Relaxed structures from a DFT study of Pd on Ga's site in Ga2O3 (C2/m)

They can include metastable forms and reference structures, such as a clean host or a free molecule. Learned potentials proposed many of the starting structures, and made any amorphous part.

A periodic cell (Ga67O102Pd, charge -1, net moment 2 μB), relaxed in DD-r2SCAN (26.5% exact exchange):
170
Lattice="-3.3153 -4.5262 -11.2031 -1.3831 -12.0698 5.6015 -10.7797 6.0349 -5.6015" pbc="T T T"
Ga -13.396 1.505 -15.153
O -12.944 -4.531 -13.402
O -12.953 -1.512 -13.396
O -12.942 1.508 -13.391
Ga -10.097 -3.025 -12.854
Ga -10.096 -0.009 -12.854
O -9.103 -4.528 -12.576
O -9.115 -1.519 -12.563
Ga -13.289 -6.04 -12.25
Ga -13.301 -3.022 -12.249
Ga -13.298 -0.002 -12.242
O -11.418 -6.04 -11.575
O -5.331 -4.524 -11.562
O -11.43 -3.016 -11.571
O -11.428 -0.009 -11.563
O -13.452 -7.548 -10.858
O -7.373 -6.031 -10.852
O -13.464 -4.523 -10.86
O -7.378 -3.026 -10.836
O -13.47 -1.509 -10.85
Ga -11.595 -10.575 -10.178
Ga -11.581 -7.546 -10.158
Ga -5.504 -6.032 -10.154
Ga -11.595 -4.516 -10.184
Ga -5.486 -3.012 -10.169
Ga -11.595 -1.505 -10.17
Ga -11.596 1.509 -10.164
O -9.71 -4.513 -9.876
O -9.683 -7.544 -9.817
O -3.602 -6.036 -9.845
O -9.701 -1.509 -9.841
O -9.71 1.495 -9.831
Ga -8.707 -9.073 -9.552
Ga -8.708 -6.015 -9.556
Ga -8.708 -0.004 -9.558
Ga -8.713 -3.019 -9.548
O -11.972 -6.012 -9.05
O -11.942 -12.081 -9.014
O -11.972 -9.077 -9.048
O -5.833 -7.542 -9.006
O -5.802 -4.51 -9.025
O -11.944 -3.009 -9.02
O -5.828 -1.509 -9.012
O -11.946 0.001 -9.016
O -11.926 3.024 -9.011
O -8.133 -9.246 -7.868
O -8.134 -5.844 -7.872
O -8.26 -12.112 -7.782
O -8.259 -2.976 -7.791
O -8.256 0.011 -7.794
Ga -5.402 -10.567 -7.252
Ga -11.532 -9.076 -7.278
Ga -11.531 -6.011 -7.279
Ga -5.4 -4.523 -7.253
Ga -11.48 -3.009 -7.258
Ga -11.485 0.005 -7.256
Ga -5.39 -13.58 -7.249
Ga -5.388 -7.544 -7.237
Ga -5.388 -1.507 -7.249
Ga -11.48 3.018 -7.249
O -10.656 -7.544 -7.052
O -4.401 -12.075 -6.973
O -10.508 -10.565 -6.976
O -4.403 -9.064 -6.981
O -4.401 -6.025 -6.979
O -10.507 -4.522 -6.982
O -4.402 -3.014 -6.967
O -10.498 -1.499 -6.972
O -10.497 1.509 -6.966
O -10.492 4.524 -6.969
Ga -8.598 -13.594 -6.623
Ga -8.592 -10.584 -6.634
Pd -8.59 -7.545 -6.623
Ga -8.591 -4.504 -6.64
Ga -2.52 -3.021 -6.631
Ga -8.598 -1.492 -6.637
Ga -8.599 1.512 -6.64
O -6.71 -13.595 -5.954
O -6.713 -1.489 -5.96
O -6.718 1.51 -5.956
O -6.689 -10.607 -5.938
O -12.825 -9.075 -5.946
O -12.822 -6.012 -5.945
O -6.69 -4.482 -5.944
O -6.569 -7.545 -5.844
O -8.759 -12.108 -5.237
O -8.733 -9.223 -5.172
O -8.733 -5.866 -5.175
O -2.688 -4.529 -5.241
O -8.757 -2.982 -5.248
O -2.674 -1.505 -5.238
O -8.763 0.008 -5.246
O -8.764 3.011 -5.244
Ga -6.869 -12.07 -4.56
Ga -6.877 -9.058 -4.551
Ga -12.952 -7.544 -4.571
Ga -6.88 -6.03 -4.552
Ga -6.875 -3.016 -4.568
Ga -6.883 0 -4.567
Ga -6.892 3.013 -4.563
O -11.048 -7.546 -4.259
O -4.97 -15.086 -4.239
O -4.967 -12.083 -4.227
O -4.976 -9.067 -4.2
O -4.981 -6.022 -4.202
O -11.088 -4.518 -4.232
O -4.977 -3 -4.23
O -11.069 -1.514 -4.248
O -4.988 0.007 -4.231
O -11.072 1.507 -4.245
Ga -10.087 -9.072 -3.954
Ga -4.013 -7.542 -3.95
Ga -10.085 -6.021 -3.956
Ga -10.083 -3.021 -3.963
Ga -10.094 -0.003 -3.957
Ga -10.09 3.014 -3.954
Ga -3.98 -13.585 -3.946
Ga -3.991 -10.571 -3.943
Ga -4.005 -4.514 -3.942
Ga -3.995 -1.496 -3.945
O -7.188 -10.581 -3.389
O -7.254 -7.544 -3.391
O -7.191 -4.504 -3.395
O -7.222 -1.506 -3.416
O -7.233 1.504 -3.413
O -3.537 -13.581 -2.179
O -3.546 -10.564 -2.176
O -9.65 -9.055 -2.185
O -3.551 -7.541 -2.184
O -9.645 -6.035 -2.189
O -3.542 -4.516 -2.183
O -9.632 -3.021 -2.2
O -3.541 -1.506 -2.185
O -3.552 1.5 -2.181
Ga -6.773 -1.51 -1.654
Ga -6.762 -10.562 -1.632
Ga -6.777 -7.541 -1.643
Ga -6.761 -4.521 -1.639
O -5.785 -6.036 -1.358
O -11.869 -4.528 -1.366
O -5.782 -12.074 -1.345
O -5.789 -9.047 -1.346
O -5.782 -3.009 -1.347
Ga -3.896 -12.071 -1.025
Ga -3.896 -9.047 -1.033
Ga -9.982 -7.545 -1.045
Ga -3.892 -6.03 -1.035
Ga -9.972 -4.526 -1.043
Ga -3.888 -3.013 -1.028
Ga -3.892 -0.005 -1.029
O -2.025 -9.044 -0.358
O -8.111 -7.552 -0.36
O -2.025 -6.033 -0.361
O -8.1 -4.526 -0.365
O -2.019 -3.014 -0.35
O -10.149 -6.048 0.347
O -4.07 -10.549 0.37
O -4.064 -7.539 0.368
O -4.061 -4.524 0.352
Ga -2.196 -10.56 1.043
Ga -2.186 -7.549 1.035
Ga -2.195 -4.528 1.05
O -6.394 -6.049 1.336
O -6.383 -9.05 1.37
Ga -5.393 -10.551 1.661
Ga -5.394 -7.54 1.661
O -2.525 -12.077 2.192
O -2.535 -9.053 2.193
O -2.495 -6.05 2.18
Ga -2.075 -12.07 3.953

A periodic cell (Ga67O102Pd, charge +1), relaxed in r2SCAN:
170
Lattice="-3.3555 -4.5596 -11.2827 -1.3864 -12.1589 5.6413 -10.8701 6.0794 -5.6413" pbc="T T T"
Ga -13.521 1.517 -15.269
O -13.056 -4.562 -13.49
O -13.053 -1.522 -13.49
O -13.046 1.514 -13.492
Ga -10.181 -0.009 -12.953
Ga -10.183 -3.044 -12.947
O -9.188 -4.563 -12.661
O -9.189 -1.525 -12.659
Ga -13.412 -6.079 -12.333
Ga -13.408 -3.044 -12.334
Ga -13.413 -0.013 -12.333
O -11.521 -6.083 -11.64
O -5.387 -4.56 -11.639
O -11.519 -3.043 -11.642
O -11.519 0.002 -11.644
O -13.579 -7.603 -10.925
O -7.445 -6.079 -10.921
O -13.574 -4.562 -10.928
O -7.447 -3.042 -10.925
O -13.573 -1.519 -10.927
Ga -11.682 -10.643 -10.242
Ga -11.684 -7.603 -10.25
Ga -5.558 -6.078 -10.228
Ga -11.686 -4.564 -10.242
Ga -5.558 -3.037 -10.233
Ga -11.687 -1.538 -10.236
Ga -11.683 1.468 -10.244
O -9.779 -7.601 -9.897
O -3.645 -6.079 -9.913
O -9.779 -4.564 -9.904
O -9.78 -1.525 -9.907
O -9.782 1.512 -9.908
Ga -8.78 -9.12 -9.62
Ga -8.782 -6.082 -9.619
Ga -8.784 -3.045 -9.62
Ga -8.782 -0.01 -9.619
O -12.04 -12.159 -9.081
O -12.046 -9.119 -9.08
O -5.912 -7.596 -9.074
O -12.048 -6.087 -9.08
O -5.913 -4.557 -9.077
O -12.045 -3.049 -9.078
O -5.917 -1.518 -9.08
O -12.048 -0.012 -9.075
O -12.043 3.026 -9.089
O -8.316 -12.16 -7.845
O -8.329 -9.119 -7.841
O -8.329 -6.081 -7.841
O -8.32 -3.042 -7.845
O -8.318 -0.002 -7.846
Ga -5.446 -13.674 -7.297
Ga -5.443 -10.636 -7.3
Ga -11.54 -9.122 -7.329
Ga -5.44 -7.599 -7.302
Ga -11.543 -6.083 -7.329
Ga -5.455 -4.564 -7.304
Ga -11.574 -3.038 -7.309
Ga -5.466 -1.519 -7.307
Ga -11.576 -0.003 -7.3
Ga -11.563 3.047 -7.287
O -4.452 -12.157 -7.013
O -10.583 -10.644 -7.007
O -4.447 -9.118 -7.016
O -10.586 -7.601 -6.979
O -4.449 -6.076 -7.02
O -10.587 -4.559 -7.006
O -4.466 -3.037 -7.013
O -10.584 -1.521 -7.016
O -10.583 1.522 -7.036
O -10.57 4.56 -7.033
Ga -8.666 -13.681 -6.689
Ga -8.663 -10.644 -6.686
Ga -8.659 -7.6 -6.682
Ga -8.668 -4.557 -6.685
Ga -2.575 -3.067 -6.721
Ga -8.674 -1.521 -6.688
Ga -8.669 1.515 -6.683
O -6.778 -13.679 -5.994
O -6.778 -10.637 -5.995
O -12.908 -9.125 -6.003
O -6.777 -7.598 -5.997
O -12.91 -6.075 -6.002
O -6.783 -4.561 -5.996
O -6.787 -1.521 -5.996
O -6.781 1.518 -5.996
O -8.835 -12.159 -5.283
O -8.836 -9.118 -5.279
O -8.837 -6.08 -5.278
O -2.701 -4.551 -5.29
O -8.84 -3.041 -5.282
O -2.716 -1.521 -5.271
O -8.841 0.001 -5.285
O -8.835 3.041 -5.288
Pd -13.076 -7.6 -4.676
Ga -6.945 -12.156 -4.593
Ga -6.94 -9.118 -4.591
Ga -6.94 -6.079 -4.59
Ga -6.952 -3.04 -4.593
Ga -6.951 0 -4.593
Ga -6.944 3.037 -4.594
O -5.031 -15.199 -4.259
O -5.033 -12.158 -4.252
O -5.031 -9.118 -4.262
O -5.029 -6.077 -4.268
O -11.172 -4.555 -4.265
O -5.033 -3.04 -4.271
O -11.171 -1.516 -4.265
O -5.033 0 -4.27
O -11.163 1.523 -4.272
O -11.142 -7.6 -4.218
Ga -4.039 -13.678 -3.976
Ga -4.038 -10.636 -3.987
Ga -10.153 -9.147 -3.968
Ga -4.037 -7.598 -3.979
Ga -10.155 -6.054 -3.968
Ga -4.039 -4.559 -3.979
Ga -10.174 -3.031 -3.977
Ga -10.174 0.002 -3.978
Ga -10.167 3.04 -3.979
Ga -4.071 -1.52 -3.938
O -7.302 -10.637 -3.436
O -7.295 -7.598 -3.435
O -7.297 -4.559 -3.435
O -7.293 -1.52 -3.436
O -7.298 1.518 -3.437
O -3.586 -13.679 -2.189
O -3.562 -10.634 -2.208
O -9.694 -9.125 -2.2
O -3.568 -7.595 -2.205
O -9.695 -6.077 -2.201
O -3.558 -4.552 -2.209
O -9.705 -3.04 -2.205
O -3.554 -1.519 -2.192
O -3.559 1.515 -2.208
Ga -6.842 -10.632 -1.664
Ga -6.823 -7.596 -1.663
Ga -6.826 -4.558 -1.663
Ga -6.831 -1.52 -1.661
O -5.853 -12.16 -1.371
O -5.835 -9.121 -1.377
O -5.83 -6.075 -1.376
O -11.969 -4.561 -1.39
O -5.832 -3.038 -1.377
Ga -3.962 -12.132 -1.08
Ga -3.931 -9.106 -1.05
Ga -10.041 -7.601 -1.046
Ga -3.923 -6.073 -1.05
Ga -10.053 -4.557 -1.044
Ga -3.925 -3.04 -1.037
Ga -3.926 0.004 -1.036
O -2.039 -9.123 -0.358
O -8.159 -7.599 -0.359
O -2.039 -6.077 -0.354
O -8.162 -4.558 -0.358
O -2.033 -3.036 -0.357
O -4.09 -10.648 0.353
O -4.092 -7.599 0.358
O -10.219 -6.08 0.352
O -4.09 -4.555 0.357
Ga -2.204 -10.588 1.04
Ga -2.209 -7.581 1.052
Ga -2.203 -4.555 1.053
O -6.419 -9.12 1.374
O -6.421 -6.078 1.379
Ga -5.428 -10.638 1.664
Ga -5.428 -7.599 1.664
O -2.561 -12.147 2.194
O -2.566 -9.109 2.211
O -2.562 -6.071 2.211
Ga -2.08 -12.165 3.995

A periodic cell (Ga67O102Pd, net moment 1 μB), relaxed in r2SCAN:
170
Lattice="-3.3555 -4.5596 -11.2827 -1.3864 -12.1589 5.6413 -10.8701 6.0794 -5.6413" pbc="T T T"
Ga -13.528 1.516 -15.265
O -13.054 -4.561 -13.492
O -13.056 -1.523 -13.486
O -13.057 1.508 -13.493
Ga -10.179 -3.039 -12.945
Ga -10.188 -0.001 -12.939
O -9.186 -4.558 -12.658
O -9.191 -1.518 -12.654
Ga -13.411 -6.08 -12.337
Ga -13.413 -3.044 -12.334
Ga -13.415 -0.01 -12.324
O -11.521 -6.08 -11.648
O -5.385 -4.561 -11.642
O -11.518 -3.047 -11.643
O -11.522 -0.015 -11.633
O -13.577 -7.6 -10.928
O -7.446 -6.079 -10.921
O -13.579 -4.561 -10.937
O -7.442 -3.042 -10.925
O -13.58 -1.533 -10.927
Ga -11.691 -10.641 -10.233
Ga -11.685 -7.602 -10.245
Ga -5.559 -6.083 -10.232
Ga -11.684 -4.565 -10.248
Ga -5.553 -3.04 -10.24
Ga -11.685 -1.545 -10.237
Ga -11.7 1.469 -10.209
O -9.78 -7.599 -9.897
O -3.649 -6.083 -9.912
O -9.772 -4.563 -9.91
O -9.772 -1.533 -9.905
O -9.779 1.504 -9.892
Ga -8.787 -9.12 -9.614
Ga -8.78 -6.082 -9.618
Ga -8.774 -3.048 -9.617
Ga -8.779 -0.014 -9.614
O -12.043 -12.157 -9.07
O -12.042 -9.117 -9.076
O -5.921 -7.599 -9.07
O -12.036 -6.082 -9.096
O -5.907 -4.559 -9.079
O -12.04 -3.058 -9.08
O -5.906 -1.521 -9.082
O -12.046 -0.053 -9.066
O -12.151 2.861 -8.999
O -8.317 -12.156 -7.846
O -8.334 -9.115 -7.837
O -8.321 -6.083 -7.842
O -8.292 -3.04 -7.848
O -8.299 -0.008 -7.844
Ga -5.446 -10.644 -7.306
Ga -11.563 -9.117 -7.308
Ga -5.45 -7.605 -7.299
Ga -11.553 -6.052 -7.332
Ga -5.442 -4.564 -7.305
Ga -11.568 -3.035 -7.308
Ga -5.443 -1.518 -7.309
Ga -11.567 -0.009 -7.297
Ga -11.573 3.006 -7.286
O -4.452 -12.163 -7.021
O -10.582 -10.639 -7.008
O -4.454 -9.124 -7.021
O -10.601 -7.587 -6.983
O -4.454 -6.086 -7.022
O -10.554 -4.542 -7.03
O -4.451 -3.04 -7.019
O -10.566 -1.525 -7.015
O -10.561 1.497 -6.987
O -10.587 4.541 -7.035
Ga -8.666 -13.678 -6.69
Ga -8.67 -10.641 -6.685
Ga -8.676 -7.595 -6.679
Ga -8.656 -4.554 -6.688
Ga -2.55 -3.06 -6.706
Ga -8.658 -1.524 -6.686
Ga -8.658 1.507 -6.677
O -12.925 -5.908 -6.1
O -6.776 -13.68 -6.005
O -6.781 -10.64 -6.001
O -12.916 -9.182 -6.004
O -6.787 -7.599 -5.997
O -6.773 -4.56 -5.998
O -6.768 -1.521 -5.997
O -6.772 1.515 -5.992
O -8.834 -12.162 -5.282
O -8.84 -9.123 -5.278
O -8.833 -6.075 -5.28
O -2.72 -4.583 -5.297
O -8.824 -3.035 -5.282
O -2.722 -1.513 -5.296
O -8.824 -0.005 -5.277
O -8.834 3.039 -5.277
Pd -13.076 -7.607 -4.654
Ga -6.944 -12.16 -4.598
Ga -6.952 -9.115 -4.594
Ga -6.943 -6.077 -4.591
Ga -6.936 -3.037 -4.593
Ga -6.936 0 -4.591
Ga -6.946 3.041 -4.588
O -5.031 -15.197 -4.262
O -5.034 -12.161 -4.271
O -5.046 -9.106 -4.285
O -5.036 -6.074 -4.267
O -11.155 -4.551 -4.275
O -5.023 -3.037 -4.265
O -11.161 -1.514 -4.268
O -5.024 0 -4.262
O -11.166 1.52 -4.256
O -11.125 -7.606 -4.196
Ga -4.037 -13.677 -3.979
Ga -4.056 -10.627 -4.008
Ga -10.159 -9.148 -3.958
Ga -4.045 -7.594 -3.981
Ga -10.158 -6.062 -3.968
Ga -4.032 -4.559 -3.972
Ga -10.165 -3.032 -3.983
Ga -4.039 -1.518 -3.954
Ga -10.166 0.004 -3.982
Ga -10.17 3.038 -3.975
O -7.297 -10.639 -3.438
O -7.309 -7.594 -3.437
O -7.295 -4.554 -3.435
O -7.287 -1.519 -3.435
O -7.294 1.519 -3.433
O -3.568 -13.679 -2.201
O -3.611 -10.603 -2.237
O -9.685 -9.132 -2.189
O -3.589 -7.59 -2.207
O -9.696 -6.077 -2.194
O -3.606 -4.567 -2.191
O -9.702 -3.04 -2.208
O -3.563 -1.519 -2.191
O -3.573 1.522 -2.206
Ga -6.831 -10.636 -1.664
Ga -6.846 -7.593 -1.662
Ga -6.829 -4.554 -1.661
Ga -6.825 -1.516 -1.662
O -5.835 -12.158 -1.38
O -5.853 -9.109 -1.377
O -5.851 -6.079 -1.367
O -11.965 -4.566 -1.379
O -5.837 -3.035 -1.368
Ga -3.923 -12.12 -1.088
Ga -3.942 -9.103 -1.054
Ga -10.06 -7.605 -1.046
Ga -3.939 -6.079 -1.041
Ga -10.056 -4.558 -1.044
Ga -3.924 -3.043 -1.039
Ga -3.921 0.004 -1.042
O -2.039 -9.083 -0.371
O -8.173 -7.598 -0.35
O -2.039 -6.073 -0.357
O -8.166 -4.556 -0.355
O -2.039 -3.045 -0.338
O -4.109 -10.611 0.341
O -4.101 -7.589 0.357
O -10.225 -6.081 0.358
O -4.098 -4.559 0.367
Ga -2.197 -10.603 1.007
Ga -2.203 -7.585 1.04
Ga -2.207 -4.556 1.053
O -6.425 -9.116 1.382
O -6.428 -6.077 1.384
Ga -5.422 -10.633 1.66
Ga -5.432 -7.596 1.664
O -2.579 -12.091 2.2
O -2.554 -9.107 2.194
O -2.563 -6.076 2.206
Ga -2.085 -12.169 3.971
Ga -2.088 -9.125 3.968

A periodic cell (Ga67O102Pd, charge -1, net moment 2 μB), relaxed in r2SCAN:
170
Lattice="-3.3555 -4.5596 -11.2827 -1.3864 -12.1589 5.6413 -10.8701 6.0794 -5.6413" pbc="T T T"
Ga -13.52 1.516 -15.259
O -13.052 -4.564 -13.497
O -13.062 -1.523 -13.491
O -13.051 1.518 -13.486
Ga -10.192 -3.046 -12.948
Ga -10.191 -0.007 -12.948
O -9.19 -4.56 -12.667
O -9.202 -1.529 -12.655
Ga -13.408 -6.085 -12.339
Ga -13.421 -3.045 -12.337
Ga -13.418 -0.002 -12.33
O -11.52 -6.085 -11.654
O -11.533 -3.038 -11.651
O -5.387 -4.558 -11.642
O -11.53 -0.009 -11.643
O -13.571 -7.604 -10.937
O -7.446 -6.076 -10.93
O -13.583 -4.556 -10.94
O -7.45 -3.048 -10.916
O -13.588 -1.52 -10.93
Ga -11.697 -4.55 -10.255
Ga -11.697 -10.652 -10.249
Ga -11.682 -7.601 -10.23
Ga -5.559 -6.076 -10.225
Ga -5.541 -3.034 -10.24
Ga -11.698 -1.516 -10.241
Ga -11.699 1.519 -10.236
O -9.77 -7.6 -9.882
O -3.642 -6.081 -9.914
O -9.797 -4.547 -9.943
O -9.789 -1.521 -9.91
O -9.798 1.507 -9.9
Ga -8.786 -9.139 -9.613
Ga -8.787 -6.06 -9.617
Ga -8.793 -3.042 -9.614
Ga -8.788 -0.004 -9.624
O -12.056 -12.17 -9.078
O -12.085 -9.143 -9.112
O -5.899 -7.598 -9.071
O -12.085 -6.057 -9.115
O -5.867 -4.543 -9.089
O -12.057 -3.032 -9.085
O -5.894 -1.52 -9.076
O -12.06 0.001 -9.08
O -12.039 3.046 -9.076
O -8.188 -9.313 -7.921
O -8.189 -5.888 -7.925
O -8.325 -12.201 -7.837
O -8.323 -2.998 -7.847
O -8.321 0.011 -7.85
Ga -5.441 -13.681 -7.303
Ga -5.454 -10.645 -7.305
Ga -11.628 -9.141 -7.331
Ga -5.442 -7.6 -7.292
Ga -11.628 -6.057 -7.333
Ga -5.451 -4.557 -7.307
Ga -11.578 -3.033 -7.312
Ga -5.439 -1.518 -7.303
Ga -11.583 0.004 -7.31
Ga -11.579 3.04 -7.303
O -10.742 -7.599 -7.103
O -4.445 -12.164 -7.025
O -10.598 -10.642 -7.028
O -4.448 -9.13 -7.034
O -4.445 -6.071 -7.031
O -10.596 -4.557 -7.035
O -4.445 -3.037 -7.019
O -10.589 -1.511 -7.024
O -10.587 1.52 -7.019
O -10.582 4.557 -7.022
Ga -8.674 -13.695 -6.672
Ga -8.667 -10.662 -6.682
Pd -8.662 -7.6 -6.67
Ga -8.666 -4.537 -6.688
Ga -2.548 -3.043 -6.679
Ga -8.674 -1.503 -6.686
Ga -8.674 1.523 -6.689
O -6.769 -13.694 -5.994
O -6.748 -10.684 -5.978
O -12.931 -9.141 -5.986
O -12.928 -6.057 -5.985
O -6.749 -4.516 -5.983
O -6.772 -1.501 -6
O -6.778 1.521 -5.996
O -6.629 -7.601 -5.883
O -8.834 -12.197 -5.277
O -2.717 -4.563 -5.281
O -8.831 -3.004 -5.288
O -2.703 -1.516 -5.277
O -8.838 0.008 -5.286
O -8.839 3.033 -5.284
O -8.807 -9.291 -5.211
O -8.807 -5.909 -5.215
Ga -6.928 -12.159 -4.591
Ga -6.936 -9.125 -4.582
Ga -13.058 -7.6 -4.602
Ga -6.939 -6.074 -4.583
Ga -6.933 -3.037 -4.6
Ga -6.942 0 -4.598
Ga -6.951 3.036 -4.594
O -5.013 -15.197 -4.267
O -5.011 -12.172 -4.255
O -11.139 -7.602 -4.287
O -11.179 -4.552 -4.261
O -5.021 -3.022 -4.258
O -11.159 -1.526 -4.276
O -5.032 0.007 -4.258
O -11.163 1.518 -4.274
O -5.02 -9.133 -4.228
O -5.025 -6.066 -4.23
Ga -4.015 -13.685 -3.971
Ga -4.027 -10.648 -3.969
Ga -10.17 -9.139 -3.981
Ga -4.049 -7.598 -3.976
Ga -10.168 -6.067 -3.983
Ga -4.041 -4.548 -3.967
Ga -10.166 -3.044 -3.989
Ga -4.031 -1.507 -3.97
Ga -10.177 -0.003 -3.983
Ga -10.173 3.036 -3.98
O -7.257 -10.659 -3.414
O -7.324 -7.6 -3.416
O -7.26 -4.537 -3.42
O -7.291 -1.516 -3.44
O -7.303 1.515 -3.438
O -3.558 -13.681 -2.194
O -3.567 -10.641 -2.191
O -9.718 -9.122 -2.201
O -3.573 -7.596 -2.199
O -9.714 -6.08 -2.204
O -3.564 -4.549 -2.197
O -9.7 -3.044 -2.216
O -3.563 -1.517 -2.2
O -3.574 1.511 -2.196
Ga -6.832 -7.596 -1.657
Ga -6.815 -4.553 -1.652
Ga -6.827 -1.521 -1.668
Ga -6.816 -10.64 -1.646
O -5.828 -12.163 -1.356
O -5.835 -9.113 -1.357
O -5.832 -6.08 -1.37
O -11.963 -4.562 -1.378
O -5.829 -3.031 -1.358
Ga -10.061 -7.601 -1.053
Ga -10.051 -4.56 -1.052
Ga -3.928 -12.159 -1.033
Ga -3.927 -9.113 -1.041
Ga -3.925 -6.075 -1.043
Ga -3.921 -3.035 -1.035
Ga -3.924 -0.005 -1.037
O -2.041 -9.111 -0.359
O -8.174 -7.607 -0.36
O -2.04 -6.078 -0.361
O -8.162 -4.559 -0.365
O -2.034 -3.037 -0.35
O -10.228 -6.092 0.347
O -4.101 -10.627 0.37
O -4.096 -7.595 0.368
O -4.093 -4.557 0.354
Ga -2.2 -7.605 1.043
Ga -2.211 -10.638 1.052
Ga -2.21 -4.561 1.058
O -6.441 -6.093 1.349
O -6.43 -9.117 1.382
Ga -5.432 -10.63 1.675
Ga -5.433 -7.595 1.675
O -2.551 -12.166 2.207
O -2.561 -9.12 2.208
O -2.519 -6.095 2.195
Ga -2.087 -12.16 3.979
